Relaxed structures from a DFT study of V on Ti's site at the top of the slip by 1/3[-12-10] on (10-10) in Ti (P63/mmc)

They can include metastable forms and reference structures, such as a clean host or a free molecule. Learned potentials proposed many of the starting structures, and made any amorphous part.

A guest at one site (Ti143V, net moment 1.1 μB), relaxed in r2SCAN with the slip held:
144
Lattice="5.8718 -9.2776 0 5.8718 9.2776 0 0.4404 0 23.0666" pbc="T T T"
V 2.936 3.479 0.674
Ti 5.9 -5.799 0.767
Ti 2.936 -1.153 0.775
Ti 5.872 -1.16 0.783
Ti 8.808 -1.166 0.775
Ti 5.844 3.479 0.767
Ti 8.808 3.479 0.773
Ti 5.872 8.118 0.783
Ti 4.412 -3.486 1.642
Ti 7.368 -3.486 1.645
Ti 1.496 1.167 1.645
Ti 4.375 1.167 1.646
Ti 7.332 1.166 1.643
Ti 10.284 1.167 1.642
Ti 4.375 5.791 1.646
Ti 7.332 5.792 1.643
Ti 4.413 -5.799 3.31
Ti 7.378 -5.799 3.303
Ti 1.468 -1.16 3.316
Ti 4.403 -1.161 3.315
Ti 7.34 -1.159 3.316
Ti 10.275 -1.159 3.315
Ti 4.366 3.479 3.303
Ti 7.33 3.479 3.31
Ti 5.876 -8.112 4.198
Ti 2.936 -3.484 4.197
Ti 5.876 -3.485 4.198
Ti 8.808 -3.465 4.238
Ti 2.936 1.146 4.238
Ti 5.867 1.165 4.198
Ti 8.808 1.164 4.197
Ti 5.867 5.793 4.198
Ti 5.883 -5.799 5.836
Ti 5.872 -1.16 5.836
Ti 2.935 3.479 5.844
Ti 5.861 3.479 5.835
Ti 8.808 3.479 5.835
Ti 5.872 8.118 5.836
Ti 2.936 -1.168 5.85
Ti 8.808 -1.152 5.85
Ti 4.406 -3.483 6.767
Ti 7.338 -3.476 6.784
Ti 1.466 1.157 6.784
Ti 4.406 1.157 6.784
Ti 7.338 1.163 6.767
Ti 10.278 1.164 6.767
Ti 4.406 5.801 6.784
Ti 7.338 5.795 6.767
Ti 4.406 -5.799 8.338
Ti 7.339 -5.799 8.342
Ti 1.465 -1.165 8.341
Ti 4.407 -1.165 8.342
Ti 7.337 -1.154 8.341
Ti 10.278 -1.154 8.342
Ti 4.404 3.479 8.343
Ti 7.339 3.479 8.334
Ti 5.871 -8.117 9.387
Ti 2.934 -3.482 9.38
Ti 5.871 -3.48 9.387
Ti 8.807 -3.476 9.386
Ti 2.936 1.156 9.386
Ti 5.875 1.162 9.389
Ti 8.806 1.163 9.38
Ti 5.875 5.797 9.389
Ti 4.845 -5.799 11.007
Ti 7.782 -5.799 11.009
Ti 1.908 -1.162 11.007
Ti 4.844 -1.161 11.009
Ti 7.78 -1.157 11.007
Ti 10.716 -1.159 11.009
Ti 4.844 3.479 11.011
Ti 7.778 3.479 11.002
Ti 3.376 -3.481 12.048
Ti 9.248 1.161 12.048
Ti 6.313 -8.118 12.051
Ti 6.313 -3.479 12.051
Ti 9.248 -3.479 12.05
Ti 3.376 1.159 12.05
Ti 6.311 1.16 12.053
Ti 6.311 5.799 12.053
Ti 6.312 -5.799 13.619
Ti 3.376 -1.161 13.617
Ti 6.312 -1.16 13.62
Ti 9.248 -1.159 13.617
Ti 3.376 3.479 13.62
Ti 6.313 3.479 13.619
Ti 9.247 3.479 13.619
Ti 6.312 8.118 13.62
Ti 4.844 -3.479 14.549
Ti 7.78 -3.479 14.548
Ti 1.908 1.16 14.548
Ti 4.844 1.16 14.549
Ti 7.78 1.159 14.549
Ti 10.716 1.16 14.549
Ti 4.844 5.799 14.549
Ti 7.78 5.799 14.549
Ti 4.845 -5.799 16.187
Ti 7.778 -5.799 16.186
Ti 1.91 -1.159 16.187
Ti 4.843 -1.16 16.187
Ti 7.782 -1.16 16.187
Ti 10.715 -1.16 16.187
Ti 4.846 3.479 16.187
Ti 7.779 3.479 16.187
Ti 6.311 -8.12 17.076
Ti 3.376 -3.481 17.075
Ti 6.311 -3.477 17.076
Ti 9.248 -3.481 17.076
Ti 3.376 1.161 17.076
Ti 6.313 1.158 17.076
Ti 9.248 1.162 17.075
Ti 6.313 5.8 17.076
Ti 6.315 -5.799 18.748
Ti 3.376 -1.163 18.745
Ti 9.248 -1.156 18.745
Ti 6.31 3.479 18.748
Ti 6.312 -1.16 18.752
Ti 3.376 3.479 18.752
Ti 9.248 3.479 18.753
Ti 6.312 8.118 18.752
Ti 4.846 -3.48 19.62
Ti 7.784 -3.478 19.616
Ti 1.912 1.159 19.616
Ti 4.841 1.159 19.616
Ti 7.778 1.161 19.62
Ti 10.718 1.161 19.62
Ti 4.841 5.799 19.616
Ti 7.778 5.797 19.62
Ti 4.847 -5.799 21.307
Ti 7.774 -5.799 21.296
Ti 1.911 -1.156 21.299
Ti 4.841 -1.156 21.298
Ti 7.783 -1.163 21.299
Ti 10.713 -1.163 21.298
Ti 4.85 3.479 21.296
Ti 7.778 3.479 21.307
Ti 6.307 -8.123 22.158
Ti 3.376 -3.479 22.155
Ti 6.307 -3.474 22.158
Ti 9.248 -3.492 22.17
Ti 3.376 1.173 22.17
Ti 6.318 1.155 22.158
Ti 9.248 1.159 22.155
Ti 6.318 5.803 22.158

A guest at one site (Ti143V, net moment 0.2 μB), relaxed in r2SCAN with the slip held:
144
Lattice="5.8718 -9.2776 0 5.8718 9.2776 0 0.4404 0 23.0666" pbc="T T T"
Ti 5.873 -5.798 0.773
Ti 2.935 -1.16 0.771
Ti 5.873 -1.158 0.776
Ti 8.807 -1.16 0.774
Ti 2.935 3.479 0.771
Ti 5.873 3.478 0.776
Ti 8.807 3.479 0.774
Ti 5.873 8.117 0.773
Ti 4.404 -3.479 1.643
Ti 7.34 -3.474 1.643
Ti 1.468 1.16 1.645
Ti 4.403 1.16 1.639
Ti 10.274 1.16 1.641
Ti 4.404 5.798 1.643
Ti 7.34 5.794 1.643
Ti 7.342 1.16 1.651
Ti 4.404 -5.802 3.311
Ti 7.341 -5.792 3.311
Ti 1.469 -1.166 3.311
Ti 4.402 -1.157 3.31
Ti 7.341 -1.157 3.328
Ti 10.276 -1.156 3.311
Ti 4.402 3.476 3.31
Ti 7.341 3.477 3.328
Ti 5.878 -8.118 4.2
Ti 2.944 -3.489 4.205
Ti 5.865 -3.474 4.204
Ti 8.815 -3.469 4.205
Ti 2.929 1.16 4.202
Ti 5.864 1.16 4.207
Ti 8.814 1.16 4.223
Ti 5.865 5.794 4.204
Ti 5.868 -5.801 5.83
Ti 2.934 -1.17 5.823
Ti 5.869 -1.157 5.85
Ti 2.934 3.49 5.823
Ti 5.869 3.476 5.85
Ti 5.868 8.121 5.83
Ti 8.817 -1.158 5.865
Ti 8.817 3.478 5.865
Ti 4.417 -3.462 6.797
Ti 7.329 -3.475 6.753
Ti 1.48 1.16 6.782
Ti 4.389 1.16 6.774
Ti 7.319 1.16 6.773
Ti 10.294 1.16 6.792
Ti 4.417 5.782 6.797
Ti 7.329 5.794 6.753
Ti 7.346 -5.792 8.297
Ti 1.474 -1.166 8.297
Ti 7.326 -1.15 8.32
Ti 7.326 3.469 8.32
Ti 4.442 -5.797 8.363
Ti 10.314 -1.161 8.363
Ti 4.373 -1.117 8.404
Ti 4.373 3.436 8.404
Ti 2.921 -3.492 9.325
Ti 8.793 -3.467 9.325
Ti 8.806 1.16 9.348
Ti 5.892 -3.455 9.437
V 2.886 1.16 9.375
Ti 5.892 5.774 9.437
Ti 5.916 -8.118 9.451
Ti 5.869 1.16 9.49
Ti 7.761 -5.819 10.931
Ti 1.89 -1.139 10.931
Ti 4.846 -5.796 11.043
Ti 7.762 -1.168 10.966
Ti 10.718 -1.162 11.043
Ti 7.762 3.487 10.966
Ti 4.879 -1.155 11.086
Ti 4.879 3.474 11.086
Ti 3.381 1.16 11.936
Ti 3.358 -3.469 12.015
Ti 9.23 -3.489 12.015
Ti 9.239 1.16 12.026
Ti 6.309 -8.118 12.074
Ti 6.319 -3.486 12.083
Ti 6.343 1.16 12.108
Ti 6.319 5.806 12.083
Ti 6.318 -5.797 13.627
Ti 6.329 -1.165 13.649
Ti 9.24 -1.164 13.6
Ti 3.361 -1.148 13.598
Ti 3.361 3.468 13.598
Ti 6.329 3.484 13.649
Ti 9.24 3.483 13.6
Ti 6.318 8.116 13.627
Ti 4.835 -3.475 14.537
Ti 1.913 1.16 14.528
Ti 4.84 1.16 14.526
Ti 10.713 1.16 14.54
Ti 4.835 5.794 14.537
Ti 7.786 -3.483 14.554
Ti 7.79 1.16 14.567
Ti 7.786 5.802 14.554
Ti 4.838 -5.797 16.177
Ti 7.783 -5.805 16.184
Ti 1.911 -1.154 16.184
Ti 4.839 -1.157 16.179
Ti 7.788 -1.164 16.197
Ti 10.71 -1.162 16.177
Ti 4.839 3.476 16.179
Ti 7.788 3.483 16.197
Ti 6.31 -8.118 17.066
Ti 3.378 -3.476 17.079
Ti 6.309 -3.479 17.065
Ti 9.25 -3.482 17.079
Ti 3.379 1.16 17.069
Ti 6.311 1.16 17.066
Ti 9.252 1.16 17.082
Ti 6.309 5.799 17.065
Ti 6.31 -5.798 18.742
Ti 3.376 -1.157 18.747
Ti 6.31 -1.16 18.744
Ti 9.252 -1.161 18.75
Ti 3.376 3.476 18.747
Ti 6.31 3.479 18.744
Ti 9.252 3.48 18.75
Ti 6.31 8.117 18.742
Ti 4.845 -3.478 19.617
Ti 7.779 -3.478 19.612
Ti 1.906 1.16 19.611
Ti 4.845 1.16 19.614
Ti 7.78 1.16 19.614
Ti 10.718 1.16 19.617
Ti 4.845 5.797 19.617
Ti 7.779 5.798 19.612
Ti 4.845 -5.799 21.298
Ti 7.779 -5.798 21.294
Ti 1.907 -1.16 21.294
Ti 4.845 -1.158 21.298
Ti 7.78 -1.16 21.296
Ti 10.717 -1.16 21.298
Ti 4.845 3.478 21.298
Ti 7.78 3.48 21.296
Ti 6.314 -8.118 22.159
Ti 3.376 -3.479 22.157
Ti 6.312 -3.478 22.159
Ti 9.248 -3.479 22.157
Ti 3.374 1.16 22.155
Ti 6.314 1.16 22.16
Ti 9.246 1.16 22.159
Ti 6.312 5.797 22.159

A guest at one site (Ti143V, net moment 0.2 μB), relaxed in r2SCAN with the slip held:
144
Lattice="5.8718 -9.2776 0 5.8718 9.2776 0 0.4404 0 23.0666" pbc="T T T"
Ti 5.871 -5.799 0.779
Ti 2.934 -1.157 0.773
Ti 5.874 -1.161 0.78
Ti 8.806 -1.162 0.773
Ti 2.937 3.479 0.779
Ti 5.871 3.479 0.783
Ti 8.807 3.479 0.774
Ti 5.874 8.12 0.78
Ti 4.399 -3.474 1.643
Ti 7.344 -3.482 1.65
Ti 1.472 1.163 1.65
Ti 4.404 1.162 1.647
Ti 7.341 1.161 1.646
Ti 10.27 1.155 1.643
Ti 4.404 5.796 1.647
Ti 7.341 5.797 1.646
Ti 4.402 -5.799 3.306
Ti 7.34 -5.799 3.333
Ti 1.474 -1.165 3.318
Ti 4.401 -1.151 3.319
Ti 7.346 -1.154 3.318
Ti 10.272 -1.169 3.319
Ti 4.396 3.479 3.327
Ti 7.343 3.479 3.328
Ti 5.868 -8.126 4.187
Ti 2.947 -3.477 4.215
Ti 5.868 -3.471 4.187
Ti 8.802 -3.488 4.217
Ti 2.93 1.168 4.217
Ti 5.871 1.167 4.207
Ti 8.818 1.158 4.215
Ti 5.871 5.791 4.207
Ti 5.852 -5.799 5.8
Ti 5.88 -1.167 5.836
Ti 5.88 8.125 5.836
Ti 8.811 -1.17 5.854
Ti 2.939 -1.15 5.854
Ti 2.948 3.479 5.895
Ti 5.862 3.479 5.869
Ti 8.803 3.479 5.855
Ti 4.406 -3.477 6.785
Ti 7.316 -3.511 6.774
Ti 4.431 1.148 6.777
Ti 1.444 1.191 6.774
Ti 7.333 1.154 6.757
Ti 10.278 1.157 6.785
Ti 4.431 5.81 6.777
Ti 7.333 5.804 6.757
Ti 4.47 -5.799 8.344
V 7.187 -5.799 8.287
Ti 1.484 -1.164 8.302
Ti 7.355 -1.155 8.302
Ti 7.351 3.479 8.317
Ti 4.446 -1.157 8.381
Ti 10.318 -1.162 8.381
Ti 4.364 3.479 8.401
Ti 2.939 -3.485 9.348
Ti 8.764 -3.496 9.286
Ti 2.893 1.177 9.286
Ti 8.811 1.165 9.348
Ti 5.892 -8.121 9.447
Ti 5.892 -3.476 9.447
Ti 5.892 1.182 9.447
Ti 5.892 5.776 9.447
Ti 7.761 -5.799 10.873
Ti 7.754 -1.176 10.949
Ti 1.882 -1.144 10.949
Ti 4.841 -5.799 11.025
Ti 7.769 3.479 10.966
Ti 4.863 -1.154 11.062
Ti 10.735 -1.165 11.062
Ti 4.893 3.479 11.101
Ti 3.363 -3.475 12.03
Ti 9.238 -3.494 11.979
Ti 3.366 1.174 11.979
Ti 9.235 1.155 12.03
Ti 6.313 -8.107 12.082
Ti 6.313 -3.49 12.082
Ti 6.334 1.154 12.09
Ti 6.334 5.804 12.09
Ti 6.318 -5.799 13.626
Ti 6.323 -1.16 13.635
Ti 9.236 -1.172 13.594
Ti 3.365 -1.148 13.594
Ti 3.353 3.479 13.595
Ti 6.336 3.479 13.65
Ti 9.245 3.479 13.601
Ti 6.323 8.118 13.635
Ti 4.838 -3.475 14.543
Ti 7.785 -3.482 14.542
Ti 1.913 1.162 14.542
Ti 4.837 1.168 14.529
Ti 10.709 1.155 14.543
Ti 4.837 5.791 14.529
Ti 7.79 1.158 14.563
Ti 7.79 5.8 14.563
Ti 4.839 -5.799 16.179
Ti 7.783 -5.799 16.184
Ti 1.914 -1.154 16.189
Ti 4.838 -1.155 16.177
Ti 7.786 -1.165 16.189
Ti 10.709 -1.164 16.177
Ti 4.839 3.479 16.18
Ti 7.789 3.479 16.198
Ti 6.31 -8.119 17.068
Ti 3.38 -3.477 17.083
Ti 6.31 -3.478 17.068
Ti 9.25 -3.482 17.075
Ti 3.378 1.162 17.075
Ti 6.31 1.16 17.066
Ti 9.251 1.158 17.083
Ti 6.31 5.799 17.066
Ti 6.311 -5.799 18.744
Ti 3.378 -1.157 18.749
Ti 6.311 -1.159 18.744
Ti 9.25 -1.163 18.749
Ti 6.31 3.479 18.745
Ti 6.311 8.117 18.744
Ti 3.376 3.479 18.75
Ti 9.252 3.479 18.753
Ti 4.846 -3.478 19.619
Ti 7.779 -3.479 19.615
Ti 1.907 1.16 19.615
Ti 4.845 1.161 19.618
Ti 7.779 1.16 19.616
Ti 10.717 1.158 19.619
Ti 4.845 5.798 19.618
Ti 7.779 5.798 19.616
Ti 4.846 -5.799 21.3
Ti 7.779 -5.799 21.299
Ti 1.907 -1.16 21.297
Ti 4.845 -1.158 21.301
Ti 7.779 -1.159 21.297
Ti 10.717 -1.161 21.301
Ti 4.845 3.479 21.301
Ti 7.778 3.479 21.3
Ti 6.314 -8.119 22.163
Ti 3.376 -3.478 22.159
Ti 6.314 -3.478 22.163
Ti 9.247 -3.481 22.159
Ti 3.375 1.161 22.159
Ti 6.312 1.16 22.164
Ti 9.248 1.159 22.159
Ti 6.312 5.798 22.164

A guest at one site (Ti143V, net moment 1.1 μB), relaxed in r2SCAN with the slip held:
144
Lattice="5.8718 -9.2776 0 5.8718 9.2776 0 0.4404 0 23.0666" pbc="T T T"
Ti 5.871 -5.797 0.768
Ti 2.937 -1.161 0.764
Ti 5.871 -1.157 0.78
Ti 8.809 -1.156 0.777
Ti 2.937 3.481 0.764
Ti 5.871 3.477 0.78
Ti 8.809 3.476 0.777
Ti 5.871 8.116 0.768
Ti 4.402 -3.48 1.648
Ti 7.342 -3.47 1.637
Ti 1.47 1.16 1.643
Ti 4.394 1.16 1.645
Ti 10.282 1.16 1.646
Ti 4.402 5.799 1.648
Ti 7.342 5.789 1.637
Ti 7.341 1.16 1.651
Ti 4.406 -5.805 3.319
Ti 7.342 -5.781 3.292
Ti 1.47 -1.177 3.292
Ti 4.396 -1.153 3.316
Ti 7.343 -1.153 3.329
Ti 10.278 -1.153 3.319
Ti 4.396 3.473 3.316
Ti 7.343 3.473 3.329
Ti 5.905 -8.118 4.203
Ti 2.941 -3.483 4.211
Ti 5.867 -3.477 4.198
Ti 8.813 -3.475 4.211
Ti 2.901 1.16 4.214
Ti 5.856 1.16 4.205
Ti 8.823 1.16 4.217
Ti 5.867 5.796 4.198
Ti 5.898 -5.805 5.828
Ti 2.911 -1.154 5.841
Ti 5.859 -1.153 5.838
Ti 2.911 3.473 5.841
Ti 5.859 3.473 5.838
Ti 5.898 8.124 5.828
Ti 8.819 -1.15 5.859
Ti 8.819 3.469 5.859
Ti 7.33 -3.492 6.75
Ti 7.33 5.811 6.75
Ti 4.414 -3.483 6.775
Ti 4.38 1.16 6.79
Ti 7.324 1.16 6.756
Ti 10.325 1.16 6.794
Ti 4.414 5.802 6.775
V 1.458 1.16 6.88
Ti 7.332 -5.82 8.299
Ti 7.326 -1.166 8.309
Ti 1.46 -1.139 8.299
Ti 7.326 3.485 8.309
Ti 4.421 -5.802 8.381
Ti 4.409 -1.163 8.369
Ti 10.293 -1.156 8.381
Ti 4.409 3.482 8.369
Ti 2.916 -3.48 9.329
Ti 8.788 -3.479 9.329
Ti 8.786 1.16 9.31
Ti 5.892 -3.485 9.434
Ti 2.928 1.16 9.352
Ti 5.878 1.16 9.413
Ti 5.892 5.804 9.434
Ti 5.895 -8.118 9.473
Ti 7.759 -5.797 10.952
Ti 1.888 -1.162 10.952
Ti 4.858 -1.16 11.049
Ti 7.764 -1.16 10.951
Ti 4.858 3.479 11.049
Ti 7.764 3.479 10.951
Ti 4.868 -5.8 11.068
Ti 10.74 -1.158 11.068
Ti 3.367 -3.48 12.014
Ti 9.238 -3.478 12.014
Ti 3.357 1.16 12.033
Ti 9.244 1.16 12.001
Ti 6.323 -8.118 12.103
Ti 6.324 -3.477 12.081
Ti 6.32 1.16 12.068
Ti 6.324 5.796 12.081
Ti 6.325 -5.796 13.64
Ti 3.365 -1.163 13.605
Ti 6.32 -1.157 13.629
Ti 9.238 -1.157 13.603
Ti 3.365 3.482 13.605
Ti 6.32 3.477 13.629
Ti 9.238 3.476 13.603
Ti 6.325 8.115 13.64
Ti 4.84 -3.48 14.537
Ti 4.839 1.16 14.536
Ti 7.783 1.16 14.547
Ti 10.711 1.16 14.541
Ti 4.84 5.8 14.537
Ti 7.785 -3.476 14.554
Ti 1.914 1.16 14.563
Ti 7.785 5.795 14.554
Ti 4.839 -5.798 16.181
Ti 7.785 -5.796 16.193
Ti 1.914 -1.162 16.193
Ti 4.84 -1.159 16.178
Ti 7.784 -1.158 16.189
Ti 10.711 -1.16 16.181
Ti 4.84 3.479 16.178
Ti 7.784 3.477 16.189
Ti 6.31 -8.118 17.07
Ti 3.379 -3.48 17.077
Ti 6.31 -3.478 17.068
Ti 9.251 -3.478 17.077
Ti 3.379 1.16 17.079
Ti 6.31 1.16 17.068
Ti 9.25 1.16 17.077
Ti 6.31 5.798 17.068
Ti 6.311 -5.798 18.744
Ti 3.379 -1.16 18.748
Ti 6.311 -1.16 18.744
Ti 9.248 -1.159 18.749
Ti 3.379 3.48 18.748
Ti 6.311 3.479 18.744
Ti 9.248 3.479 18.749
Ti 6.311 8.118 18.744
Ti 4.845 -3.48 19.616
Ti 7.779 -3.478 19.613
Ti 1.908 1.16 19.614
Ti 4.846 1.16 19.616
Ti 7.779 1.16 19.616
Ti 10.716 1.16 19.616
Ti 4.845 5.799 19.616
Ti 7.779 5.797 19.613
Ti 4.846 -5.8 21.297
Ti 7.779 -5.796 21.295
Ti 1.908 -1.162 21.295
Ti 4.845 -1.159 21.297
Ti 7.779 -1.159 21.298
Ti 10.717 -1.159 21.297
Ti 4.845 3.478 21.297
Ti 7.779 3.478 21.298
Ti 6.314 -8.118 22.159
Ti 3.378 -3.483 22.157
Ti 6.31 -3.476 22.159
Ti 9.25 -3.475 22.157
Ti 3.375 1.16 22.156
Ti 6.312 1.16 22.163
Ti 9.248 1.16 22.16
Ti 6.31 5.795 22.159

A guest at one site (Ti143V, net moment 1.2 μB), relaxed in r2SCAN with the slip held:
144
Lattice="5.8718 -9.2776 0 5.8718 9.2776 0 0.4404 0 23.0666" pbc="T T T"
Ti 5.909 -5.799 0.766
Ti 2.935 -1.16 0.773
Ti 5.873 -1.159 0.773
Ti 8.807 -1.159 0.773
Ti 2.898 3.479 0.765
Ti 5.861 3.479 0.767
Ti 8.818 3.479 0.767
Ti 5.873 8.117 0.773
Ti 4.407 -3.485 1.637
Ti 4.4 1.165 1.637
Ti 7.34 1.165 1.635
Ti 10.279 1.166 1.637
Ti 4.4 5.793 1.637
Ti 7.34 5.793 1.635
Ti 7.34 -3.465 1.674
Ti 1.468 1.145 1.674
Ti 4.413 -5.799 3.311
Ti 7.34 -5.799 3.318
Ti 1.468 -1.17 3.323
Ti 4.404 -1.16 3.31
Ti 10.276 -1.159 3.31
Ti 7.34 -1.15 3.323
Ti 4.394 3.479 3.31
Ti 7.34 3.479 3.309
Ti 5.872 -8.12 4.213
Ti 2.939 -3.483 4.202
Ti 5.872 -3.477 4.213
Ti 8.808 -3.477 4.213
Ti 2.936 1.157 4.213
Ti 5.869 1.163 4.201
Ti 8.81 1.163 4.202
Ti 5.869 5.796 4.201
Ti 5.872 -5.799 5.846
Ti 2.938 -1.164 5.844
Ti 5.87 -1.157 5.844
Ti 8.81 -1.156 5.844
Ti 2.935 3.479 5.844
Ti 5.87 3.479 5.838
Ti 8.809 3.479 5.841
Ti 5.87 8.115 5.844
Ti 4.404 -3.48 6.776
Ti 7.34 -3.477 6.776
Ti 1.468 1.158 6.776
Ti 4.404 1.16 6.775
Ti 7.339 1.161 6.77
Ti 10.276 1.161 6.776
Ti 4.404 5.798 6.775
Ti 7.339 5.797 6.77
Ti 4.403 -5.799 8.345
Ti 7.341 -5.799 8.343
Ti 1.468 -1.161 8.342
Ti 4.404 -1.16 8.342
Ti 7.34 -1.158 8.342
Ti 10.276 -1.159 8.342
Ti 4.405 3.479 8.339
Ti 7.338 3.479 8.34
Ti 5.872 -8.117 9.387
Ti 2.934 -3.479 9.383
Ti 5.872 -3.48 9.387
Ti 8.81 -3.479 9.388
Ti 2.938 1.16 9.388
Ti 5.872 1.159 9.384
Ti 8.806 1.16 9.383
Ti 5.872 5.799 9.384
Ti 4.847 -5.799 11.011
Ti 7.78 -5.799 11.011
Ti 1.908 -1.162 11.007
Ti 4.844 -1.159 11.009
Ti 7.78 -1.158 11.007
Ti 10.716 -1.16 11.009
Ti 4.841 3.479 11.004
Ti 7.781 3.479 11.008
Ti 3.378 -3.479 12.049
Ti 6.311 1.16 12.05
Ti 9.249 1.16 12.049
Ti 6.311 5.798 12.05
Ti 6.314 -8.118 12.051
Ti 6.314 -3.479 12.051
Ti 9.247 -3.479 12.052
Ti 3.375 1.159 12.052
Ti 6.311 -5.799 13.62
Ti 3.375 -1.159 13.619
Ti 6.313 -1.161 13.619
Ti 9.247 -1.16 13.619
Ti 3.378 3.479 13.619
Ti 6.31 3.479 13.619
Ti 9.249 3.479 13.62
Ti 6.313 8.119 13.619
Ti 4.843 -3.478 14.549
Ti 4.846 1.158 14.549
Ti 7.78 1.162 14.547
Ti 10.715 1.158 14.549
Ti 4.846 5.8 14.549
Ti 7.78 5.796 14.547
Ti 7.78 -3.481 14.551
Ti 1.909 1.161 14.551
Ti 4.848 -5.799 16.186
Ti 7.78 -5.799 16.193
Ti 1.908 -1.165 16.183
Ti 4.844 -1.16 16.191
Ti 7.78 -1.155 16.183
Ti 10.716 -1.16 16.191
Ti 4.841 3.479 16.185
Ti 7.78 3.479 16.19
Ti 6.316 -8.119 17.073
Ti 3.379 -3.481 17.077
Ti 6.316 -3.478 17.073
Ti 9.244 -3.478 17.074
Ti 3.372 1.158 17.074
Ti 6.31 1.162 17.078
Ti 9.251 1.162 17.077
Ti 6.31 5.797 17.078
Ti 6.305 -5.799 18.744
Ti 3.373 -1.157 18.748
Ti 6.315 -1.163 18.747
Ti 9.245 -1.163 18.748
Ti 3.384 3.479 18.744
Ti 6.315 8.121 18.747
Ti 6.31 3.479 18.756
Ti 9.25 3.479 18.756
Ti 4.839 -3.474 19.615
Ti 7.78 -3.495 19.627
Ti 1.908 1.175 19.627
Ti 4.85 1.154 19.615
Ti 7.78 1.159 19.612
Ti 10.71 1.154 19.615
Ti 4.85 5.804 19.615
Ti 7.78 5.8 19.612
V 7.78 -5.799 21.199
Ti 4.872 -5.799 21.288
Ti 1.908 -1.153 21.298
Ti 4.844 -1.16 21.307
Ti 7.78 -1.167 21.298
Ti 10.716 -1.16 21.307
Ti 4.816 3.479 21.288
Ti 7.78 3.479 21.296
Ti 6.34 -8.109 22.161
Ti 3.384 -3.485 22.158
Ti 6.34 -3.488 22.161
Ti 9.221 -3.488 22.161
Ti 3.349 1.168 22.161
Ti 6.305 1.166 22.158
Ti 9.255 1.166 22.158
Ti 6.305 5.792 22.158
